Relaxed structures: amorphous Fe61Co27B12

A learned potential made each cell by melting and quenching, and DFT then relaxed it at 0 K.

A cell of the glass, with its volume free (B12Co26Fe60), relaxed in r2SCAN:
98
Lattice="10.2164 0 0 0 10.2164 0 0 0 10.2164" pbc="T T T"
Co 6.831 0.084 0.009
Fe 2.823 0.548 0.104
B 1.181 1.799 0.16
Fe 8.888 5.823 0.313
Co 9.121 1.27 0.545
Fe 0.224 3.583 0.734
Fe 7.865 3.698 0.762
Co 2.638 4.805 0.886
Fe 2.652 8.281 0.914
Fe 4.601 6.53 1.075
Co 5.244 3.902 1.282
Fe 3.081 2.559 1.443
Co 6.714 1.847 1.47
Fe 0.813 6.168 1.511
Fe 0.411 9.289 1.645
Fe 4.788 0.351 1.773
Co 6.861 5.876 1.784
Fe 6.187 8.545 1.833
Fe 8.741 7.564 2.008
Fe 0.919 1.406 2.198
Fe 8.331 10.109 2.277
Fe 9.104 4.957 2.502
B 4.02 8.228 2.525
Fe 8.967 2.343 2.808
Fe 2.761 9.979 2.817
Fe 1.13 3.783 2.89
Fe 2.777 6.366 2.915
Co 7.129 3.709 3.07
B 5.509 4.887 3.05
Co 3.55 4.261 3.322
Fe 5.089 2.586 3.372
Fe 1.032 7.847 3.355
Co 6.513 0.708 3.552
Fe 5.149 6.836 3.591
B 9.443 8.877 3.577
B 0.708 5.617 3.675
B 4.207 0.808 3.9
Fe 7.382 8.353 4.029
Fe 2.645 2.123 4.106
Fe 4.993 9.235 4.143
Fe 9.295 6.726 4.157
Fe 0.906 10.05 4.266
Fe 7.222 5.703 4.395
Fe 9.245 4.098 4.671
Fe 8.689 0.405 4.783
Fe 0.254 2.048 4.762
Fe 3.086 8.173 4.759
Fe 7.259 2.535 5.095
Fe 5.499 4.281 5.141
Fe 1.451 4.256 5.217
Co 3.581 5.7 5.259
Co 1.384 6.63 5.356
Co 9.862 8.491 5.566
Fe 5.142 1.426 5.687
Fe 2.838 0.321 5.781
Co 6.562 9.692 5.839
Fe 5.535 7.299 5.979
Fe 3.671 3.272 6.288
Fe 7.898 7.431 6.268
B 1.537 8.711 6.286
B 7.596 1.078 6.631
Fe 9.706 5.499 6.566
B 8.432 9.597 6.61
Fe 9.015 2.673 6.735
Co 7.252 5.039 6.734
Co 1.598 2.358 6.802
Fe 0.427 0.342 6.899
Co 3.166 7.317 6.942
Co 4.517 9.303 6.993
Fe 4.816 5.379 7.33
Co 2.282 4.968 7.35
Fe 5.942 3.097 7.528
B 0.502 3.876 7.48
Co 0.965 7.044 7.615
B 6.555 6.633 7.858
Fe 9.673 8.648 7.929
Co 6.063 0.711 7.956
Co 3.738 1.34 7.976
Fe 6.923 8.737 8.108
Fe 2.352 9.206 8.311
Co 8.535 0.463 8.374
Fe 8.558 6.657 8.447
B 1.756 1.121 8.47
Co 8.789 4.212 8.634
Co 4.804 7.325 8.69
Fe 10.143 2.268 8.777
Fe 2.197 3.177 9.076
Co 7.44 2.319 9.196
Fe 0.611 5.218 9.155
Fe 4.237 4.233 9.324
Fe 6.519 5.043 9.343
Fe 2.755 6.439 9.332
Fe 4.733 9.502 9.536
Fe 0.505 10.136 9.622
Fe 5.047 1.943 9.905
Fe 0.497 7.636 9.909
Co 6.779 7.357 10.095
Fe 8.613 8.852 10.181

A cell of the glass, with its volume free (B12Co28Fe62), relaxed in r2SCAN:
102
Lattice="10.3863 0 0 0 10.3863 0 0 0 10.3863" pbc="T T T"
Co 8.244 7.834 0.021
Co 5.197 0.408 0.134
Fe 7.08 4.277 0.135
B 6.167 7.795 0.123
Fe 4.247 8.64 0.115
Fe 2.875 4.208 0.32
B 8.674 5.725 0.308
Fe 0.381 5.343 0.499
Fe 4.806 6.155 0.583
Fe 9.527 1.25 0.655
Fe 1.94 8.928 0.775
Fe 6.972 9.61 1.118
Co 5.132 3.873 1.312
B 1.084 7.178 1.314
Fe 9.811 9.285 1.435
Co 1.426 0.719 1.546
Fe 3.343 2.078 1.466
Fe 7.069 6.368 1.565
Fe 7.774 2.489 1.664
Fe 0.9 3.231 1.746
Co 9.516 6.874 1.916
Fe 5.739 1.391 2.112
Fe 3.823 9.988 2.096
Fe 8.932 4.56 2.176
Fe 3.122 7.147 2.185
Co 5.44 8.037 2.155
Co 3.212 4.456 2.72
Fe 1.221 5.606 2.776
Fe 8.054 0.417 2.919
Fe 5.139 5.788 2.99
Co 10.191 1.474 3.067
B 4.481 2.817 3.085
Fe 8.022 8.24 3.125
Fe 6.489 3.841 3.214
Fe 1.107 8.238 3.238
Fe 6.026 9.698 3.675
Co 2.149 2.464 3.811
Co 7.684 5.828 3.844
Fe 1.911 0.081 3.876
Fe 10.327 3.875 4.013
Fe 4.136 0.991 4.142
Fe 8.425 2.657 4.054
Fe 3.687 8.622 4.201
Fe 9.845 9.788 4.207
Fe 9.866 6.196 4.437
Co 6.35 1.588 4.57
B 5.966 5.22 4.84
Fe 5.98 7.394 4.769
Co 4.577 3.58 4.921
Fe 2.138 4.606 4.906
Co 3.973 5.976 4.907
B 10.325 8.051 5.032
Co 1.75 6.871 5.174
Co 0.413 1.205 5.508
B 0.957 3.085 5.511
Fe 8.195 8.421 5.567
Fe 8.279 0.708 5.651
Fe 6.936 3.615 5.766
Fe 1.489 9.083 5.963
B 4.988 1.526 6.099
Fe 5.857 9.927 6.113
Fe 2.943 2.228 6.151
Co 3.476 10.176 6.151
Co 9.194 3.138 6.28
Co 7.942 5.888 6.442
Fe 3.878 7.698 6.427
Fe 0.308 5.039 6.547
Co 10.164 7.313 6.816
Fe 5.573 5.548 6.853
Fe 3.144 4.895 7.094
Co 6.308 7.867 7.087
Co 9.753 9.865 7.061
Co 5.033 3.131 7.344
B 7.679 9.83 7.312
Fe 1.074 2.876 7.447
Co 6.836 1.462 7.461
Fe 1.649 0.625 7.709
Fe 1.892 6.912 7.686
B 4.606 9.112 7.728
Co 4.427 0.791 8.048
B 0.751 8.753 7.961
Fe 8.41 7.959 8.057
Fe 9.438 1.599 8.193
Fe 7.44 3.799 8.165
B 9.74 3.768 8.152
Fe 2.693 8.942 8.613
Co 3.055 2.805 8.676
Fe 9.216 5.694 8.673
Co 4.588 7.165 8.667
Fe 1.277 4.797 8.831
Fe 6.267 9.411 8.912
Fe 4.764 4.756 9.054
Fe 6.841 6.287 9.092
Fe 8.547 9.978 9.434
Fe 0.537 10.161 9.611
Fe 0.23 7.577 9.704
Fe 5.164 2.518 9.775
Co 7.354 1.658 9.86
Fe 1.077 2.303 9.889
Fe 2.947 0.585 9.97
Co 9.336 3.534 10.139
Fe 2.542 6.657 10.114

A cell of the glass, with its volume free (B12Co26Fe60), relaxed in r2SCAN:
98
Lattice="10.2486 0 0 0 10.2486 0 0 0 10.2486" pbc="T T T"
B 8.592 9.794 0.036
Co 1.533 2.719 0.446
Fe 7.633 5.294 0.434
Fe 5.055 8.706 0.537
Co 6.304 2.589 0.642
B 0.653 4.615 0.577
Co 9.165 3.419 0.946
Fe 1.295 6.874 0.902
Fe 2.249 0.669 1.138
Fe 8.208 1.24 1.132
Fe 5.16 4.714 1.308
Co 0.341 9.297 1.417
Fe 2.671 4.604 1.467
Co 6.201 6.866 1.624
Fe 8.92 7.372 1.709
B 4.134 10.225 1.672
Co 7.35 9.209 1.755
Fe 4.009 2.298 1.899
Fe 2.765 8.685 1.94
Fe 0.045 1.427 2.143
B 0.78 3.656 2.07
Fe 5.908 0.743 2.211
Fe 10.01 5.457 2.265
B 7.787 3.01 2.458
Fe 3.676 6.578 2.536
Fe 7.707 5.114 2.828
Fe 5.036 8.675 2.996
Co 5.884 3.063 3.124
Fe 1.988 2.404 3.223
Fe 0.983 7.571 3.29
Fe 9.13 9.354 3.351
Co 1.323 10.131 3.429
Fe 7.908 1.189 3.545
Fe 9.673 3.266 3.512
Co 3.643 0.457 3.567
Fe 3.802 4.195 3.641
Co 1.596 5.132 3.702
Fe 7.153 7.586 3.661
B 6.799 9.656 3.772
Fe 5.588 5.763 4.192
Fe 9.248 7.143 4.6
Fe 2.834 8.714 4.586
Fe 10.018 1.171 4.682
Fe 7.614 3.414 4.782
B 7.746 5.605 4.8
Fe 5.969 1.049 4.978
B 5.53 3.54 5.043
Co 3.35 6.486 5.001
Fe 3.805 2.248 5.081
Co 9.826 4.898 5.105
Fe 1.38 3.103 5.429
Fe 5.432 8.716 5.366
Fe 0.259 9.157 5.415
Fe 7.93 9.426 5.603
B 9.559 2.947 5.671
Fe 1.953 0.729 5.818
B 1.784 5.013 5.801
Fe 1.12 7.019 5.852
Fe 7.136 7.175 6.033
Fe 4.012 4.425 6.143
Co 4.079 0.076 6.277
Fe 8.181 1.469 6.359
Co 6.432 4.996 6.398
B 8.577 5.787 6.378
Fe 6.133 2.775 6.952
Fe 4.902 6.878 7.137
Fe 2.808 8.466 7.111
Co 0.116 1.777 7.29
Fe 8.484 3.788 7.264
Fe 9.297 7.704 7.328
Fe 6.226 0.403 7.442
Fe 0.227 5.256 7.396
Co 2.707 5.964 7.354
Fe 2.201 3.448 7.638
Fe 4.104 1.921 7.678
Fe 0.744 9.603 7.711
Co 6.722 8.429 7.857
Co 8.625 9.976 8.12
Fe 7.777 6.005 8.271
Co 4.454 4.816 8.413
Co 1.269 7.219 8.537
Co 4.561 9.104 8.494
Fe 2.168 1.113 8.718
Fe 8.008 1.981 8.906
B 5.816 1.931 8.99
Fe 10.214 3.372 9.018
Co 6.537 4.007 9.006
Co 1.964 5.022 9.402
Co 5.743 6.485 9.422
Fe 9.727 5.973 9.724
Fe 9.987 8.445 9.67
Fe 2.274 9.069 9.746
Co 6.66 0.089 9.791
Fe 0.031 0.849 9.837
Fe 3.812 3.098 9.813
Fe 7.627 7.916 9.903
Co 4.388 0.805 10.069
Fe 3.543 6.761 10.073

A cell of the glass, with its volume free (B12Co28Fe62), relaxed in r2SCAN:
102
Lattice="10.3811 0 0 0 10.3811 0 0 0 10.3811" pbc="T T T"
Fe 8.54 9.28 0.109
Co 7.343 2.784 0.19
Co 5.163 4.089 0.243
Fe 3.659 2.226 0.301
B 7.916 6.042 0.252
Co 0.843 8.688 0.637
Fe 9.947 2.672 0.736
Fe 6.331 0.754 0.754
B 8.561 0.956 0.791
Fe 5.849 6.434 0.903
Fe 3.451 7.995 0.962
Fe 1.756 1.021 1.089
Fe 1.382 6.226 1.103
Co 9.607 5.249 1.47
Fe 3.589 5.542 1.492
Fe 5.784 8.86 1.481
Fe 1.842 3.697 1.599
Fe 7.359 4.624 1.769
Fe 7.946 7.416 1.864
Co 10.057 0.057 1.974
Co 4.253 0.237 2.139
Fe 5.282 2.785 2.17
B 5.351 4.871 2.288
Fe 7.984 2.137 2.414
Co 10.245 7.665 2.45
Fe 7.769 9.96 2.364
Fe 2.017 9.59 2.572
Fe 0.404 2.101 2.978
Co 2.945 1.947 3.085
B 3.977 8.679 3.071
Fe 5.203 6.792 3.2
Fe 2.595 7.083 3.194
Fe 0.81 5.313 3.267
Co 6.175 0.997 3.437
Co 9.202 3.721 3.583
Fe 3.575 4.612 3.674
B 0.214 9.475 3.838
Fe 8.417 6.009 3.88
Fe 5.887 9.094 3.916
Fe 8.645 8.527 4.015
Fe 6.481 4.368 4.106
Fe 9.141 0.766 4.263
Co 4.778 2.697 4.475
Co 1.583 3.449 4.545
Co 3.877 10.311 4.45
Co 0.288 7.34 4.694
Fe 2.011 8.9 4.795
Fe 1.172 0.861 4.914
Fe 7.334 2.226 5.251
Co 2.131 6.004 5.29
Fe 6.586 7.291 5.273
B 5.555 0.861 5.392
Co 10.128 5.172 5.359
Fe 4.055 7.776 5.361
Co 7.497 9.985 5.415
B 8.327 4.088 5.451
Co 4.896 5.508 5.57
Fe 9.925 2.715 5.763
Fe 3.318 1.514 5.96
Fe 10.054 9.225 5.963
Co 3.298 3.898 6.106
Co 8.678 7.208 6.216
B 3.239 9.744 6.423
B 1.507 2.419 6.461
Co 5.321 9.41 6.468
Fe 6.997 5.174 6.552
Co 5.296 2.616 6.741
Fe 9.121 0.793 6.944
Fe 1.26 4.414 7.044
Fe 1.883 8.257 7.035
Fe 1.389 0.394 7.32
Fe 6.592 0.796 7.273
Fe 9.257 4.658 7.437
Fe 3.203 6.168 7.374
Fe 0.324 6.622 7.438
Co 5.789 7.073 7.545
Fe 7.788 8.963 7.634
Fe 7.696 2.961 7.714
Fe 4.857 4.486 7.929
Fe 3.916 0.638 8.089
Fe 2.749 2.764 8.142
Fe 3.943 8.462 8.223
Fe 0.05 2.504 8.327
Co 8.355 6.556 8.372
Co 10.119 8.81 8.483
Fe 8.127 0.999 9.138
Fe 5.584 2.174 9.106
Co 6.016 9.767 9.088
Fe 6.678 5.106 9.213
Fe 1.901 7.01 9.329
Fe 1.989 9.469 9.269
B 2.203 1.142 9.356
Co 4.41 6.364 9.463
Fe 0.706 4.666 9.556
Fe 0.036 0.554 9.834
Fe 8.808 4.324 9.766
Fe 3 4.488 9.764
Co 7.008 7.707 9.757
B 1.537 2.662 10.032
B 5.044 8.221 10.026
Fe 9.788 7.002 10.138
Fe 3.99 10.209 10.294
